Relaxed structures from a DFT study of these cases:
- Cu (Fm-3m)
- pseudomorphic Cu on Os(0001)

They can include metastable forms and reference structures, such as a clean host or a free molecule. Learned potentials proposed many of the starting structures, and made any amorphous part.

Whole layers (CuOs8), relaxed in r2SCAN+rVV10 with the first 2 atoms held:
9
Lattice="2.7307 0 0 1.3654 2.3649 0 0 0 37.1" pbc="T T F"
Os 0 0 2
Os 2.731 1.577 4.155
Os 0 0 6.299
Os 2.731 1.577 8.465
Os 0 0 10.61
Os 2.731 1.577 12.772
Os 0 0 14.933
Os 2.731 1.577 17.021
Cu 0 0 19.103

Whole layers (CuOs8), relaxed in r2SCAN+rVV10 with the first 2 atoms held:
9
Lattice="2.7307 0 0 1.3654 2.3649 0 0 0 37.1" pbc="T T F"
Os 0 0 2
Os 2.731 1.577 4.155
Os 2.731 0.001 6.3
Os 2.731 1.578 8.466
Os 2.731 0.002 10.614
Os 2.731 1.578 12.779
Os 2.731 0.002 14.931
Os 2.731 1.579 17.028
Cu 1.365 0.79 19.139

Whole layers (CuOs8), relaxed in PBEsol with the first 2 atoms held:
9
Lattice="2.7284 0 0 1.3642 2.3629 0 0 0 37.0688" pbc="T T F"
Os 0 0 1.998
Os 2.728 1.575 4.151
Os 0 0 6.296
Os 2.729 1.575 8.463
Os 1.365 2.362 10.61
Os 2.729 1.575 12.773
Os 1.365 2.362 14.934
Os 2.729 1.575 17.023
Cu 1.365 2.362 19.1

Whole layers (CuOs8), relaxed in rev-vdW-DF2 with the first 2 atoms held:
9
Lattice="2.7462 0 0 1.3731 2.3783 0 0 0 37.3107" pbc="T T F"
Os 0 0 2.011
Os 2.746 1.585 4.178
Os 0 0 6.337
Os 2.747 1.585 8.518
Os 1.373 2.378 10.678
Os 2.747 1.585 12.855
Os 1.374 2.378 15.029
Os 2.747 1.585 17.13
Cu 1.373 2.378 19.238

Whole layers (CuOs8), relaxed in RPBE with the first 2 atoms held:
9
Lattice="2.7636 0 0 1.3818 2.3934 0 0 0 37.5471" pbc="T T F"
Os 0 0 2.024
Os 2.764 1.596 4.205
Os 0 0 6.375
Os 2.764 1.596 8.568
Os 0 0 10.738
Os 2.764 1.596 12.928
Os 0 0 15.115
Os 2.764 1.596 17.225
Cu 0 0 19.37

Whole layers (Cu2Os8), relaxed in r2SCAN+rVV10 with the first 2 atoms held:
10
Lattice="2.7307 0 0 1.3654 2.3649 0 0 0 37.1" pbc="T T F"
Os 0 0 2
Os 2.731 1.577 4.155
Os 0 0 6.299
Os 2.731 1.577 8.464
Os 0 0 10.61
Os 2.731 1.577 12.774
Os 0 0 14.927
Os 2.731 1.577 17.024
Cu 0 0 19.139
Cu 1.366 0.789 21.019

Whole layers (Cu2Os8), relaxed in r2SCAN+rVV10 with the first 2 atoms held:
10
Lattice="2.7307 0 0 1.3654 2.3649 0 0 0 37.1" pbc="T T F"
Os 0 0 2
Os 2.731 1.577 4.155
Os 1.366 2.365 6.3
Os 2.732 1.576 8.465
Os 1.367 2.364 10.611
Os 2.733 1.575 12.776
Os 1.368 2.364 14.929
Os 2.733 1.575 17.025
Cu 2.728 0.003 19.144
Cu 2.724 1.582 21.033

Whole layers (Cu2Os8), relaxed in PBEsol with the first 2 atoms held:
10
Lattice="2.7284 0 0 1.3642 2.3629 0 0 0 37.0688" pbc="T T F"
Os 0 0 1.998
Os 2.728 1.575 4.151
Os 0 0 6.296
Os 2.728 1.575 8.462
Os 0 0 10.609
Os 2.728 1.575 12.774
Os 0 0 14.927
Os 2.728 1.575 17.024
Cu 0 0 19.138
Cu 1.364 0.788 21.021

Whole layers (Cu2Os8), relaxed in rev-vdW-DF2 with the first 2 atoms held:
10
Lattice="2.7462 0 0 1.3731 2.3783 0 0 0 37.3107" pbc="T T F"
Os 0 0 2.011
Os 2.746 1.585 4.178
Os 4.118 2.377 6.337
Os 2.744 1.584 8.517
Os 4.116 2.376 10.677
Os 2.742 1.583 12.856
Os 4.114 2.375 15.023
Os 2.741 1.582 17.133
Cu 4.114 2.375 19.271
Cu 1.368 0.79 21.192

Whole layers (Cu2Os8), relaxed in RPBE with the first 2 atoms held:
10
Lattice="2.7636 0 0 1.3818 2.3934 0 0 0 37.5471" pbc="T T F"
Os 0 0 2.024
Os 2.764 1.596 4.205
Os 0.001 0.001 6.376
Os 2.766 1.597 8.568
Os 0.003 0.003 10.739
Os 2.768 1.599 12.932
Os 0.005 0.004 15.111
Os 2.769 1.599 17.23
Cu 0.007 0.005 19.406
Cu 1.389 0.803 21.384

Whole layers (Cu3Os8), relaxed in r2SCAN+rVV10 with the first 2 atoms held:
11
Lattice="2.7307 0 0 1.3654 2.3649 0 0 0 37.1" pbc="T T F"
Os 0 0 2
Os 2.731 1.577 4.155
Os 2.729 0 6.3
Os 2.727 1.576 8.465
Os 4.091 2.365 10.614
Os 2.724 1.576 12.777
Os 4.088 2.364 14.931
Os 2.721 1.576 17.031
Cu 4.083 2.364 19.145
Cu 1.349 0.788 21.072
Cu 2.714 1.576 22.958

Whole layers (Cu3Os8), relaxed in r2SCAN+rVV10 with the first 2 atoms held:
11
Lattice="2.7307 0 0 1.3654 2.3649 0 0 0 37.1" pbc="T T F"
Os 0 0 2
Os 2.731 1.577 4.155
Os 0.001 0 6.299
Os 2.733 1.576 8.465
Os 1.368 2.364 10.613
Os 2.735 1.576 12.776
Os 1.37 2.364 14.93
Os 2.736 1.576 17.03
Cu 1.373 2.364 19.143
Cu 1.375 0.787 21.075
Cu 1.376 2.364 22.968

Whole layers (Cu3Os8), relaxed in PBEsol with the first 2 atoms held:
11
Lattice="2.7284 0 0 1.3642 2.3629 0 0 0 37.0688" pbc="T T F"
Os 0 0 1.998
Os 2.728 1.575 4.151
Os 2.728 0 6.296
Os 2.728 1.575 8.461
Os 2.728 0 10.61
Os 2.727 1.575 12.773
Os 2.728 0 14.927
Os 2.728 1.575 17.027
Cu 0.003 0 19.137
Cu 1.368 0.788 21.067
Cu 2.732 1.576 22.953

Whole layers (Cu3Os8), relaxed in rev-vdW-DF2 with the first 2 atoms held:
11
Lattice="2.7462 0 0 1.3731 2.3783 0 0 0 37.3107" pbc="T T F"
Os 0 0 2.011
Os 2.746 1.585 4.178
Os 0 0 6.336
Os 2.747 1.585 8.514
Os 0.001 0 10.676
Os 2.747 1.585 12.853
Os 0.002 0 15.02
Os 2.748 1.586 17.132
Cu 0.004 0 19.268
Cu 1.379 0.793 21.227
Cu 2.752 1.586 23.152

Whole layers (Cu3Os8), relaxed in RPBE with the first 2 atoms held:
11
Lattice="2.7636 0 0 1.3818 2.3934 0 0 0 37.5471" pbc="T T F"
Os 0 0 2.024
Os 2.764 1.596 4.205
Os 0 0 6.375
Os 2.764 1.596 8.568
Os 0.001 0 10.741
Os 2.764 1.596 12.932
Os 0 0 15.113
Os 2.764 1.596 17.235
Cu 0.002 0 19.41
Cu 1.385 0.798 21.433
Cu 2.767 1.596 23.416

Whole layers (CuOs8), relaxed in r2SCAN+rVV10 with the first 2 atoms held:
9
Lattice="2.7307 0 0 1.3654 2.3649 0 0 0 37.1" pbc="T T F"
Os 0 0 2
Os 2.731 1.577 4.155
Os 2.729 0.001 6.292
Os 2.727 1.579 8.456
Os 2.725 0.003 10.63
Os 2.724 1.58 12.77
Os 2.724 0.004 14.872
Cu 2.722 1.582 17.007
Os 2.721 0.006 19.062

Whole layers (CuOs8), relaxed in r2SCAN+rVV10 with the first 2 atoms held:
9
Lattice="2.7307 0 0 1.3654 2.3649 0 0 0 37.1" pbc="T T F"
Os 0 0 2
Os 2.731 1.577 4.155
Os 0 0 6.293
Os 2.731 1.577 8.457
Os 0 0 10.632
Os 2.731 1.577 12.773
Os 0 0 14.872
Cu 2.731 1.577 17.013
Os 1.365 0.788 19.07

Whole layers (CuOs8), relaxed in PBEsol with the first 2 atoms held:
9
Lattice="2.7284 0 0 1.3642 2.3629 0 0 0 37.0688" pbc="T T F"
Os 0 0 1.998
Os 2.728 1.575 4.151
Os 1.365 2.362 6.289
Os 2.73 1.574 8.454
Os 1.367 2.361 10.626
Os 2.731 1.573 12.768
Os 1.368 2.361 14.869
Cu 2.732 1.573 17.003
Os 1.367 2.361 19.054

Whole layers (CuOs8), relaxed in rev-vdW-DF2 with the first 2 atoms held:
9
Lattice="2.7462 0 0 1.3731 2.3783 0 0 0 37.3107" pbc="T T F"
Os 0 0 2.011
Os 2.746 1.585 4.178
Os 2.745 0 6.329
Os 2.744 1.587 8.507
Os 2.744 0.001 10.693
Os 2.743 1.587 12.847
Os 2.743 0.002 14.961
Cu 2.742 1.588 17.117
Os 2.741 0.003 19.193

Whole layers (CuOs8), relaxed in RPBE with the first 2 atoms held:
9
Lattice="2.7636 0 0 1.3818 2.3934 0 0 0 37.5471" pbc="T T F"
Os 0 0 2.024
Os 2.764 1.596 4.205
Os 2.762 0.001 6.367
Os 2.76 1.597 8.558
Os 2.759 0.003 10.758
Os 2.758 1.599 12.925
Os 2.757 0.004 15.047
Cu 2.756 1.6 17.245
Os 2.754 0.006 19.354
